Relaxed structures from a DFT study of a Si dangling bond (backed by one Ge, one O and one Si) near the interface of HfO2/SiO2 on Si0.75Ge0.25(001) strained to Si

They can include metastable forms and reference structures, such as a clean host or a free molecule. Learned potentials proposed many of the starting structures, and made any amorphous part.

A reaction's end (Ge22H6Hf33NO130Si100, net moment 1 μB), relaxed in r2SCAN:
292
Lattice="10.8885 0 0 0 10.8885 0 1.0626 -0.3853 38.1647" pbc="T T T"
O 2.878 2.698 0.065
O 8.351 8.07 0.125
Si 4.069 3.811 0.221
Si 9.499 9.223 0.206
Si 1.617 1.696 0.315
Si 2.02 7.007 0.286
Si 4.102 9.33 0.272
Si 7.23 6.93 0.402
Si 7.522 1.752 0.478
Si 9.168 3.515 0.479
Ge 2.852 -0.004 1.527
Si 0.272 8.085 1.495
Si 8.532 -0.003 1.626
Si 5.702 2.719 1.603
Si 3.088 5.447 1.627
Ge 5.618 8.126 1.628
Ge 8.328 5.33 1.726
Ge 0.093 2.695 1.756
Si 4.325 1.308 2.925
Ge 1.589 4.143 2.987
Si 9.842 6.724 2.951
Si 1.557 9.454 2.964
Ge 7.053 9.55 2.964
Si 6.949 4.024 3.129
Si 4.369 6.734 3.092
Si 9.798 1.226 3.16
Ge 2.963 2.664 4.344
Ge 8.436 8.091 4.337
Si 5.646 -0.028 4.363
Si 8.381 2.64 4.415
Si 0.236 5.435 4.422
Si 2.951 8.119 4.353
Si 5.68 5.402 4.502
Si 0.288 10.773 4.456
Si 7.018 1.289 5.742
Si 1.612 6.768 5.74
Si 4.33 9.46 5.747
Si 1.625 1.288 5.788
Si 4.293 4.028 5.771
Si 9.777 4.015 5.764
Si 7.077 6.755 5.807
Si 9.777 9.445 5.764
Si 3.003 -0.057 7.132
Si 0.247 2.647 7.15
Ge 5.649 2.636 7.123
Si 8.45 5.392 7.142
Ge 0.229 8.067 7.141
Ge 8.394 10.812 7.135
Ge 2.942 5.391 7.159
Si 5.703 8.115 7.159
Si 4.34 1.255 8.54
Si 9.783 1.283 8.526
Si 1.589 3.997 8.549
Ge 7.046 4.036 8.507
Si 4.356 6.738 8.531
Ge 1.61 9.479 8.521
Si 9.779 6.712 8.559
Si 7.062 9.444 8.567
Si 5.722 -0.063 9.922
Si 11.088 -0.098 9.908
Si 2.994 2.634 9.869
Ge 8.39 2.615 9.93
Si 5.687 5.383 9.91
Si 11.128 5.36 9.921
Ge 2.995 8.09 9.942
Si 8.453 8.095 9.926
Si 1.617 1.249 11.159
Si 7.067 6.738 11.238
Si 4.383 3.956 11.263
Si 9.736 4.028 11.259
Si 1.589 6.713 11.3
Si 4.392 9.483 11.283
Si 7.045 1.244 11.379
Si 9.784 9.441 11.378
Ge 11.086 2.551 12.495
Si 3.01 5.338 12.545
Ge 2.983 -0.042 12.611
Si 5.72 2.641 12.748
Ge 8.373 5.387 12.683
Ge 5.757 8.112 12.671
Si 11.178 8.072 12.749
Si 8.38 -0.119 12.783
Ge 1.588 3.969 13.807
Si 4.362 6.653 13.88
Si 9.812 1.239 14.036
Si 4.334 1.286 14.089
Si 9.747 6.763 14.093
Si 1.754 9.402 14.063
Si 7.058 3.997 14.164
Ge 7.037 9.446 14.319
Si 2.649 2.441 15.21
Si 11.026 5.175 15.179
Si 0.547 0.107 15.324
Si 8.823 2.911 15.342
Si 5.838 5.647 15.385
Si 5.167 10.463 15.466
Si 8.218 7.758 15.607
O 1.605 1.292 15.726
O 9.954 4.036 15.798
O 7.017 6.683 15.845
Si 3.318 8.924 15.805
H 3.91 7.603 16.11
N 1.269 6.01 16.155
H 2.175 5.593 16.315
O 3.003 3.281 16.562
O 8.265 2.164 16.69
H 5.598 0.103 16.794
O 5.052 5.364 16.799
O 11 10.371 16.791
H 1.023 6.624 16.916
O 8.8 8.02 17.13
O 2.459 9.203 17.189
O 6.523 3.609 17.945
Si 1.049 9.583 17.872
Si 2.579 3.34 18.12
Si 7.873 2.736 18.154
Si 5.311 4.643 18.221
O 10.029 5.91 18.167
O 1.076 3.966 18.301
O 11.12 8.266 18.349
Si 9.7 7.486 18.373
O 2.642 1.847 18.723
O 9.228 3.476 18.689
O 3.845 4.157 18.761
Si 10.505 4.494 18.84
O 7.363 1.585 19.148
O 1.438 10.412 19.191
O 5.914 5.577 19.407
Si 1.941 0.917 19.83
O 8.937 7.74 19.808
O 6.686 10.126 20.154
O 0.574 1.689 20.261
Si 7.529 0.617 20.421
O 10.7 4.783 20.408
O 9.151 0.415 20.531
Si 6.338 5.246 20.941
O 2.895 0.666 21.098
O 7.787 4.609 21.239
Si 10.333 1.2 21.282
Si 9.148 8.044 21.395
Hf 5.961 8.867 21.471
O 5.233 4.224 21.589
O 6.329 6.726 21.632
O 10.307 9.027 21.727
O 7.094 1.233 21.842
O 3.201 5.82 21.819
Hf 9.671 4.548 22.009
O 4.104 8.296 22.051
O 9.909 2.514 22.19
O 7.808 8.619 22.228
O 9.289 6.649 22.267
O 1.5 7.769 22.295
O 2.809 3.206 22.36
Si 3.844 4.433 22.36
O 10.948 0.357 22.522
Si 2.96 7.249 22.525
O 5.348 10.337 22.74
Hf 3.108 1.103 23.011
O 11.255 4.893 23.318
Hf 11.522 9.3 23.276
Hf 7.527 6.687 23.489
O 2.525 10.014 23.463
Hf 6.535 0.894 23.723
O 4.876 2.028 23.772
O 1.525 1.873 23.911
O 3.791 4.677 24.014
O 6.421 5.06 23.971
O 8.81 4.91 24.117
Hf 10.372 1.591 24.181
O 8.346 2.01 24.228
O 3.29 7.268 24.201
O 5.83 7.663 24.194
Hf 1.799 3.889 24.341
Hf 4.386 9.241 24.275
O 11.412 7.878 24.807
Hf 10.38 6.085 24.898
O 10.592 10.628 24.905
O 8.672 7.489 24.954
Hf 4.997 5.975 25.145
O 6.173 10.182 25.056
O 3.672 0.397 25.217
Hf 7.45 3.655 25.176
O 10.952 3.146 25.437
O 1.333 5.536 25.638
O 6.524 1.702 25.745
Hf 4.505 2.243 25.923
O 2.675 3.059 26.06
O 5.543 4.06 26.082
Hf 2.11 7.365 26.159
O 3.675 8.82 26.182
O 6.66 6.297 26.485
O 3.715 6.072 26.664
O 8.554 9.797 26.691
O 9.743 6.03 26.775
Hf 6.763 -0.225 26.927
O 1.411 0.808 27
Hf 8.25 7.615 26.952
O 1.234 9.148 27.03
Hf 10.473 10.442 26.952
O 7.955 3.783 27.066
Hf 2.973 10.505 27.068
O 9.881 1.482 27.168
Hf 0.901 2.749 27.319
O 4.652 0.89 27.524
O 6.451 8.825 27.716
Hf 6.467 4.932 28.051
O 1.907 6.939 28.23
O 9.925 7.973 28.192
O 7.237 1.142 28.36
O 10.349 3.936 28.363
Hf 8.838 2.513 28.531
O 2.205 3.821 28.476
O 4.873 3.651 28.581
Hf 3.326 5.508 28.642
O 7.976 6.191 28.713
Hf 9.908 5.875 28.913
O 5.182 6.392 29.004
O 2.727 9.746 29.024
O 10.583 10.362 29.033
Hf 11.677 8.532 29.139
Hf 5.571 1.889 29.368
O 0.898 1.889 29.499
Hf 5.735 8.33 29.55
O 7.265 3.485 29.561
O 5.382 10.483 29.817
O 3.702 1.514 30.055
Hf 2.337 2.983 30.349
O 11.034 6.947 30.271
O 9.25 1.898 30.424
O 2.89 5.122 30.533
O 7.351 8.197 30.527
Hf 10.874 0.51 30.741
Hf 3.58 10.366 30.675
O 9.505 4.677 30.897
O 4.366 8.467 31.039
O 0.88 9.371 31.045
O 5.824 2.511 31.393
Hf 7.902 3.25 31.551
O 1.919 0.859 31.754
O 1.03 3.697 31.796
Si 10.549 4.506 32.11
Si 7.68 8.407 32.094
O 3.476 3.383 32.225
O 7.047 4.935 32.224
Hf 11.134 7.872 32.299
O 9.852 0.1 32.424
O 2.363 7.215 32.415
O 9.142 7.851 32.364
O 7.43 9.959 32.447
Hf 2.485 5.187 32.607
Si 4.805 2.601 32.668
O 7.777 1.708 32.782
O 11.205 5.815 32.778
O 3.185 9.835 32.85
O 6.471 7.597 32.917
O 4.236 1.114 33.029
Si 8.378 0.247 33.064
Si 2.722 0.473 33.139
O 4.699 5.944 33.09
Hf 4.024 7.949 33.118
O 9.738 3.573 33.204
Si 6.348 5.941 33.243
O 5.421 3.31 34.002
O 11.178 8.709 34.095
O 1.901 0.767 34.459
O 2.419 5.168 34.566
O 8.241 0.044 34.684
O 7.163 5.832 34.653
Si 9.962 3.413 34.867
O 3.391 7.585 34.972
O 11.491 2.867 35.206
O 8.773 2.481 35.408
O 9.62 4.892 35.406
O 9.241 7.448 35.396
O 3.471 2.526 35.476
Si 5.1 2.775 35.526
Si 10.743 8.11 35.521
Si 1.94 1.945 35.582
Si 8.472 6.037 35.608
Si 2.42 6.413 35.593
Si 7.79 1.212 35.703
O 6.177 1.539 35.652
O 11.801 6.94 35.873
O 5.447 3.758 36.781
O 10.816 9.176 36.775
O 1.857 1.238 37.038
O 2.834 5.821 37.053
O 7.866 5.941 37.111
O 8.118 0.73 37.199
H 5.821 9.515 37.231
H 10.725 3.572 37.327
O 4.056 7.842 37.961

A reaction's end (Ge22H6Hf33NO130Si100, net moment 1 μB), relaxed in r2SCAN:
292
Lattice="10.8885 0 0 0 10.8885 0 1.0626 -0.3853 38.1647" pbc="T T T"
O 2.83 2.772 0.075
O 8.298 8.142 0.122
Si 4.037 3.868 0.223
Si 9.465 9.275 0.2
Si 1.583 1.754 0.326
Si 1.986 7.061 0.294
Si 4.055 9.394 0.276
Si 7.194 6.986 0.399
Si 7.491 1.807 0.486
Si 9.13 3.576 0.483
Ge 2.813 0.061 1.538
Si 0.23 8.141 1.497
Si 8.501 0.055 1.633
Si 5.663 2.777 1.605
Si 3.057 5.51 1.638
Ge 5.574 8.185 1.624
Ge 8.289 5.394 1.73
Ge 0.054 2.758 1.761
Si 4.278 1.38 2.933
Ge 1.542 4.216 2.994
Si 9.792 6.795 2.958
Si 1.504 9.527 2.966
Ge 7.004 9.618 2.965
Si 6.899 4.096 3.13
Si 4.321 6.813 3.106
Si 9.751 1.298 3.171
Ge 8.385 8.164 4.343
Si 5.596 0.046 4.367
Ge 2.916 2.74 4.353
Si 8.327 2.717 4.421
Si 0.183 5.512 4.429
Si 2.895 8.205 4.364
Si 0.241 -0.042 4.465
Si 5.634 5.476 4.509
Si 6.956 1.372 5.748
Si 1.548 6.859 5.748
Si 1.569 1.372 5.797
Si 4.24 4.109 5.78
Si 9.713 4.1 5.772
Si 7.024 6.835 5.818
Si 9.722 9.524 5.77
Si 4.266 9.556 5.762
Ge 8.333 0.005 7.13
Ge 5.593 2.721 7.141
Si 2.946 0.048 7.161
Si 11.075 2.736 7.15
Ge 2.883 5.484 7.153
Si 8.389 5.475 7.166
Si 5.636 8.199 7.156
Ge 11.052 8.152 7.165
Si 9.713 1.374 8.516
Si 1.516 4.11 8.54
Ge 6.976 4.125 8.539
Si 4.291 6.825 8.532
Ge 1.551 9.572 8.538
Si 4.268 1.379 8.583
Si 9.707 6.8 8.59
Si 6.985 9.537 8.555
Si 5.661 0.028 9.925
Si 11.013 0.007 9.902
Ge 8.34 2.703 9.944
Si 2.917 2.802 9.895
Si 5.6 5.476 9.934
Si 11.075 5.452 9.948
Si 8.339 8.179 9.929
Ge 2.941 8.175 9.95
Si 1.527 1.4 11.129
Si 9.685 4.114 11.285
Si 1.542 6.808 11.329
Si 6.959 6.83 11.274
Si 9.675 9.537 11.335
Si 4.353 9.555 11.287
Si 6.973 1.343 11.379
Si 4.261 4.137 11.351
Ge 2.92 0.093 12.498
Ge 11.039 2.666 12.557
Si 5.611 2.738 12.719
Ge 8.298 5.465 12.682
Si 2.95 5.559 12.736
Ge 5.661 8.175 12.745
Si 11.073 8.18 12.677
Si 8.309 -0.039 12.769
Ge 1.531 4.093 13.925
Si 1.607 9.597 13.89
Si 4.258 1.335 14.037
Si 9.728 1.302 14.037
Si 6.919 4.091 14.129
Si 9.708 6.849 14.06
Si 4.206 6.951 14.222
Ge 7.019 9.524 14.334
Si 2.622 2.484 15.221
Si 10.8 5.176 15.232
Si 0.495 0.186 15.302
Si 8.604 2.903 15.28
Si 5.821 5.758 15.44
Si 3.257 8.83 15.358
Si 5.055 10.455 15.37
Si 8.236 7.83 15.615
O 1.531 1.38 15.735
O 9.682 4.062 15.74
O 7.05 6.742 15.876
H 2.689 5.299 16.479
O 8.124 2.127 16.64
O 3.102 3.229 16.591
N 2.504 6.278 16.644
O 11.118 10.299 16.735
H 5.3 0.022 16.77
O 5.157 5.359 16.88
O 2.542 8.932 16.865
H 1.564 6.365 17.009
O 8.896 8.028 17.117
H 3.142 6.589 17.364
Si 1.241 9.443 17.693
Si 7.872 2.663 18.144
Si 2.621 3.313 18.136
O 6.491 3.501 18.075
O 10.116 5.869 18.123
O 1.091 3.902 18.228
Si 5.341 4.605 18.287
Si 9.822 7.458 18.326
O 11.259 8.205 18.284
O 9.244 3.427 18.603
O 2.716 1.843 18.767
O 3.849 4.17 18.797
Si 10.526 4.433 18.79
O 1.813 10.27 18.955
O 7.481 1.459 19.123
O 5.958 5.545 19.454
Si 2.044 0.767 19.75
O 9.072 7.694 19.775
O 0.58 1.382 20.122
O 6.693 10.046 20.152
Si 7.556 0.523 20.423
O 10.725 4.68 20.364
O 9.157 0.253 20.61
Si 6.396 5.168 20.971
O 2.924 0.558 21.08
O 7.843 4.518 21.246
Si 10.392 1.049 21.253
Si 9.23 7.969 21.372
Hf 6.014 8.784 21.484
O 5.293 4.137 21.604
O 6.39 6.643 21.667
O 10.389 8.944 21.738
O 7.094 1.19 21.813
O 3.265 5.743 21.827
Hf 9.733 4.457 21.993
O 4.154 8.219 22.036
O 10.013 2.413 22.115
O 9.349 6.565 22.237
O 7.883 8.543 22.195
O 2.857 3.13 22.345
O 1.558 7.68 22.318
Si 3.899 4.351 22.363
O 11.043 0.274 22.52
Si 3.024 7.172 22.532
O 5.408 10.262 22.743
Hf 3.15 1.025 22.987
O 11.307 4.811 23.307
Hf 0.7 9.222 23.29
Hf 7.599 6.623 23.485
O 2.591 9.936 23.466
Hf 6.585 0.84 23.703
O 4.915 1.954 23.753
O 1.588 1.806 23.914
O 3.849 4.593 24.018
O 6.481 5.001 23.979
O 8.87 4.851 24.11
Hf 10.434 1.527 24.151
O 8.407 1.962 24.188
O 3.361 7.197 24.207
O 5.896 7.609 24.188
Hf 1.852 3.821 24.343
Hf 4.448 9.18 24.288
O 11.469 7.815 24.823
Hf 10.438 6.02 24.898
O 8.737 7.439 24.945
O 10.64 10.579 24.904
Hf 5.052 5.919 25.143
O 6.221 10.139 25.059
O 3.717 0.338 25.217
Hf 7.509 3.597 25.175
O 11 3.077 25.429
O 1.389 5.472 25.634
O 6.582 1.661 25.72
Hf 4.551 2.194 25.895
O 2.722 3.002 26.067
O 5.596 4.007 26.089
Hf 2.165 7.308 26.172
O 3.724 8.766 26.19
O 6.704 6.265 26.483
O 3.77 6.016 26.668
O 8.602 9.756 26.685
O 9.793 5.983 26.771
Hf 6.818 -0.257 26.925
Hf 8.302 7.575 26.943
O 1.454 0.764 27.007
O 1.286 9.107 27.03
Hf 10.521 10.402 26.956
O 8.002 3.748 27.066
Hf 3.02 10.465 27.064
O 9.922 1.438 27.184
Hf 0.942 2.704 27.323
O 4.693 0.873 27.516
O 6.493 8.802 27.718
Hf 6.513 4.904 28.05
O 1.953 6.894 28.232
O 9.979 7.937 28.176
O 7.27 1.118 28.358
O 10.392 3.901 28.363
Hf 8.879 2.481 28.536
O 2.243 3.78 28.481
O 4.908 3.65 28.601
Hf 3.382 5.459 28.651
O 8.026 6.163 28.706
Hf 9.957 5.842 28.911
O 5.228 6.371 29.009
O 2.772 9.713 29.026
O 10.621 10.323 29.037
Hf 0.838 8.499 29.139
Hf 5.6 1.867 29.366
O 0.924 1.855 29.503
Hf 5.764 8.313 29.548
O 7.3 3.458 29.56
O 5.412 10.473 29.822
O 3.729 1.497 30.054
O 11.07 6.925 30.271
O 9.28 1.871 30.431
Hf 2.355 2.957 30.361
O 2.909 5.099 30.538
O 7.381 8.19 30.523
Hf 10.899 0.479 30.746
Hf 3.608 10.351 30.679
O 9.534 4.659 30.889
O 4.398 8.456 31.044
O 0.918 9.35 31.047
O 5.846 2.498 31.395
Hf 7.927 3.234 31.552
O 1.945 0.847 31.756
O 1.048 3.678 31.806
Si 10.57 4.495 32.109
Si 7.706 8.391 32.093
O 3.494 3.366 32.23
O 7.066 4.919 32.221
Hf 11.159 7.858 32.301
O 9.876 0.081 32.433
O 2.386 7.201 32.416
O 9.166 7.829 32.359
O 7.457 9.939 32.462
Hf 2.507 5.173 32.615
Si 4.827 2.591 32.67
O 7.799 1.692 32.779
O 11.227 5.802 32.779
O 6.492 7.579 32.907
O 3.208 9.826 32.856
O 4.26 1.104 33.038
Si 8.401 0.233 33.075
Si 2.745 0.465 33.146
O 4.715 5.931 33.09
Hf 4.047 7.939 33.118
O 9.743 3.576 33.204
Si 6.365 5.925 33.238
O 5.434 3.313 34.002
O 11.188 8.715 34.088
O 1.916 0.77 34.459
O 2.429 5.177 34.576
O 8.25 0.051 34.697
O 7.174 5.824 34.651
Si 9.964 3.423 34.868
O 3.406 7.589 34.972
O 11.493 2.875 35.199
O 8.772 2.494 35.404
O 9.626 4.903 35.408
O 9.247 7.458 35.389
O 3.474 2.534 35.473
Si 5.101 2.789 35.528
Si 10.745 8.127 35.518
Si 1.942 1.954 35.579
Si 8.477 6.049 35.608
Si 2.426 6.428 35.597
Si 7.79 1.227 35.706
O 6.178 1.554 35.659
O 11.807 6.961 35.873
O 5.434 3.783 36.78
O 10.803 9.201 36.767
O 1.842 1.266 37.041
O 2.831 5.854 37.067
O 7.86 5.973 37.108
O 8.112 0.762 37.209
H 5.769 9.582 37.233
H 10.69 3.625 37.329
O 4.002 7.911 37.966

A reaction's end (Ge22H6Hf33NO130Si100, net moment 1 μB), relaxed in r2SCAN:
292
Lattice="10.8885 0 0 0 10.8885 0 1.0626 -0.3853 38.1647" pbc="T T T"
O 2.83 2.782 0.073
O 8.298 8.15 0.118
Si 4.038 3.876 0.216
Si 9.466 9.283 0.193
Si 1.585 1.761 0.323
Si 1.988 7.069 0.289
Si 4.057 9.402 0.268
Si 7.195 6.993 0.392
Si 7.493 1.814 0.481
Si 9.133 3.583 0.476
Ge 2.816 0.069 1.53
Si 0.232 8.15 1.49
Si 8.505 0.063 1.627
Si 5.665 2.787 1.597
Si 3.06 5.519 1.632
Ge 5.576 8.193 1.617
Ge 8.293 5.402 1.722
Ge 0.055 2.766 1.756
Si 4.28 1.39 2.925
Si 9.795 6.804 2.949
Ge 1.544 4.226 2.985
Si 1.506 9.536 2.956
Ge 7.005 9.627 2.956
Si 6.902 4.105 3.12
Si 4.324 6.82 3.1
Si 9.752 1.307 3.165
Ge 2.917 2.749 4.344
Ge 8.387 8.173 4.333
Si 5.598 0.057 4.358
Si 8.329 2.727 4.413
Si 0.187 5.522 4.42
Si 2.897 8.216 4.353
Si 0.243 -0.033 4.457
Si 5.637 5.483 4.501
Si 6.956 1.384 5.739
Si 1.552 6.871 5.736
Si 1.571 1.382 5.787
Si 4.243 4.116 5.771
Si 9.715 4.111 5.761
Si 7.026 6.844 5.807
Si 9.723 9.533 5.76
Si 4.268 9.566 5.75
Ge 8.336 0.019 7.119
Si 2.947 0.057 7.149
Ge 5.592 2.727 7.138
Si 11.077 2.748 7.137
Ge 2.89 5.499 7.139
Si 5.639 8.211 7.142
Si 8.392 5.485 7.154
Ge 11.053 8.162 7.153
Si 9.714 1.388 8.505
Si 1.522 4.124 8.518
Ge 6.977 4.138 8.525
Si 4.296 6.842 8.52
Si 6.986 9.55 8.541
Ge 1.549 9.584 8.525
Si 4.264 1.381 8.58
Si 9.709 6.81 8.579
Si 5.66 0.022 9.924
Si 11.017 0.023 9.889
Ge 8.335 2.712 9.93
Si 2.917 2.821 9.878
Si 5.61 5.497 9.919
Si 11.083 5.459 9.929
Ge 2.935 8.184 9.937
Si 8.35 8.204 9.913
Si 1.522 1.425 11.112
Si 9.692 4.12 11.259
Si 4.266 4.159 11.323
Si 1.546 6.813 11.316
Si 6.964 6.859 11.262
Si 4.333 9.553 11.295
Si 9.681 9.557 11.328
Si 6.967 1.349 11.368
Ge 2.93 0.139 12.482
Ge 11.018 2.662 12.548
Ge 8.335 5.506 12.643
Si 5.617 2.768 12.69
Si 2.965 5.569 12.712
Si 11.089 8.201 12.663
Si 8.298 -0.032 12.764
Ge 5.664 8.184 12.758
Ge 1.512 4.098 13.878
Si 1.61 9.649 13.858
Si 4.259 1.389 14.028
Si 9.731 6.873 14.049
Si 9.697 1.32 14.053
Si 6.951 4.134 14.052
Ge 7.011 9.534 14.353
Si 3.89 6.755 14.616
Si 2.593 2.508 15.209
Si 10.829 5.194 15.231
Si 0.48 0.199 15.29
Si 8.589 2.968 15.268
Si 3.274 8.95 15.34
Si 5.877 5.745 15.422
Si 5.075 10.533 15.378
Si 8.26 7.848 15.623
O 1.52 1.388 15.727
O 9.685 4.097 15.73
N 2.784 6.139 15.837
O 7.076 6.761 15.858
H 2.941 5.191 16.152
H 0.52 5.748 16.444
O 8.007 2.256 16.62
O 3.055 3.255 16.584
H 2.597 6.73 16.636
O 11.114 10.284 16.709
H 5.317 0.098 16.777
O 2.486 8.835 16.822
O 5.347 5.184 16.861
O 8.898 8.053 17.128
Si 1.226 9.423 17.675
Si 2.585 3.363 18.134
Si 7.86 2.638 18.184
O 1.065 3.968 18.224
O 10 5.889 18.244
Si 5.353 4.573 18.334
O 11.234 8.223 18.321
O 6.433 3.377 18.365
Si 9.789 7.488 18.371
O 9.237 3.412 18.611
O 2.682 1.9 18.78
O 3.809 4.241 18.768
Si 10.492 4.447 18.821
O 1.859 10.291 18.881
O 7.627 1.311 19.048
O 5.944 5.577 19.464
Si 2.031 0.774 19.721
O 9.032 7.776 19.805
O 11.43 1.328 20.088
O 6.694 10.007 20.153
Si 7.57 0.476 20.416
O 10.731 4.638 20.397
O 9.149 0.186 20.718
Si 6.395 5.159 20.971
O 2.905 0.557 21.054
O 7.838 4.498 21.242
Si 10.402 1.017 21.271
Si 9.206 7.98 21.408
Hf 6.007 8.755 21.485
O 5.284 4.131 21.596
O 6.395 6.627 21.686
O 7.05 1.203 21.76
O 3.253 5.731 21.836
O 10.371 8.935 21.802
Hf 9.719 4.438 22.012
O 4.151 8.201 22.049
O 10.027 2.39 22.122
O 9.325 6.552 22.232
O 7.863 8.542 22.24
O 2.845 3.121 22.336
O 1.554 7.671 22.332
Si 3.891 4.337 22.36
O 11.109 0.272 22.526
Si 3.018 7.159 22.544
O 5.409 10.245 22.733
Hf 3.132 1.014 22.965
O 11.3 4.804 23.319
Hf 0.709 9.213 23.315
Hf 7.594 6.612 23.504
O 2.605 9.926 23.465
Hf 6.579 0.837 23.666
O 4.898 1.932 23.732
O 1.599 1.804 23.936
O 3.85 4.57 24.019
O 6.476 4.982 23.985
O 8.866 4.843 24.122
Hf 10.442 1.521 24.155
O 8.408 1.949 24.17
O 3.358 7.18 24.218
O 5.89 7.594 24.205
Hf 1.851 3.817 24.349
Hf 4.453 9.173 24.291
O 11.473 7.804 24.843
Hf 10.439 6.01 24.91
O 10.641 10.572 24.907
O 8.744 7.431 24.954
O 6.226 10.138 25.042
Hf 5.047 5.901 25.149
O 3.717 0.325 25.224
Hf 7.505 3.58 25.178
O 10.996 3.069 25.434
O 1.389 5.461 25.645
O 6.575 1.656 25.695
Hf 4.543 2.181 25.877
O 2.721 2.998 26.077
O 5.593 3.993 26.099
Hf 2.169 7.299 26.183
O 3.725 8.759 26.195
O 6.706 6.256 26.485
O 3.771 6.005 26.676
O 8.604 9.748 26.682
O 9.792 5.973 26.781
Hf 6.824 -0.259 26.906
Hf 8.303 7.569 26.948
O 1.454 0.757 27.012
O 1.29 9.103 27.037
Hf 10.523 10.394 26.96
O 8 3.738 27.068
Hf 3.023 10.46 27.068
O 9.921 1.429 27.184
Hf 0.944 2.698 27.328
O 4.692 0.881 27.514
O 6.491 8.806 27.712
Hf 6.513 4.899 28.054
O 1.958 6.89 28.241
O 9.981 7.932 28.179
O 7.265 1.116 28.344
O 10.39 3.892 28.367
Hf 8.878 2.472 28.535
O 2.239 3.778 28.488
O 4.905 3.66 28.621
Hf 3.389 5.452 28.661
O 8.025 6.158 28.712
Hf 9.956 5.834 28.916
O 5.231 6.375 29.012
O 2.773 9.708 29.031
O 10.62 10.317 29.04
Hf 0.84 8.493 29.142
Hf 5.597 1.863 29.36
O 0.923 1.849 29.506
Hf 5.765 8.317 29.544
O 7.3 3.449 29.559
O 5.412 10.475 29.822
O 3.727 1.494 30.054
O 11.07 6.919 30.275
O 9.276 1.863 30.432
Hf 2.354 2.952 30.364
O 2.908 5.095 30.546
O 7.383 8.195 30.518
Hf 10.898 0.473 30.748
Hf 3.61 10.351 30.681
O 9.533 4.653 30.891
O 4.402 8.457 31.046
O 0.916 9.345 31.049
O 5.846 2.491 31.393
Hf 7.925 3.227 31.55
O 1.945 0.842 31.758
O 1.047 3.672 31.811
Si 10.569 4.489 32.111
Si 7.706 8.388 32.09
O 3.493 3.36 32.233
O 7.065 4.913 32.218
Hf 11.158 7.852 32.3
O 9.875 0.078 32.437
O 2.386 7.196 32.416
O 9.165 7.824 32.358
O 7.456 9.935 32.465
Hf 2.506 5.168 32.617
Si 4.828 2.585 32.668
O 7.797 1.689 32.783
O 11.226 5.797 32.782
O 6.491 7.574 32.901
O 3.207 9.821 32.858
O 4.26 1.099 33.038
Si 8.4 0.229 33.077
Si 2.745 0.46 33.147
O 4.715 5.926 33.092
Hf 4.047 7.935 33.114
O 9.74 3.572 33.205
Si 6.365 5.921 33.234
O 5.435 3.308 33.998
O 11.19 8.714 34.085
O 1.916 0.768 34.461
O 2.428 5.175 34.579
O 7.176 5.823 34.647
O 8.249 0.048 34.7
Si 9.963 3.421 34.867
O 3.407 7.589 34.971
O 11.492 2.873 35.199
O 8.771 2.493 35.407
O 9.626 4.901 35.408
O 9.249 7.458 35.386
O 3.474 2.534 35.472
Si 5.101 2.789 35.525
Si 10.747 8.128 35.514
Si 1.942 1.954 35.576
Si 8.478 6.049 35.604
Si 2.427 6.43 35.596
Si 7.789 1.226 35.706
O 6.177 1.553 35.661
O 11.809 6.964 35.876
O 5.434 3.787 36.773
O 10.803 9.206 36.76
O 1.842 1.269 37.04
O 2.833 5.857 37.066
O 7.86 5.978 37.104
O 8.111 0.762 37.21
H 5.771 9.589 37.226
H 10.697 3.632 37.324
O 4.002 7.92 37.96
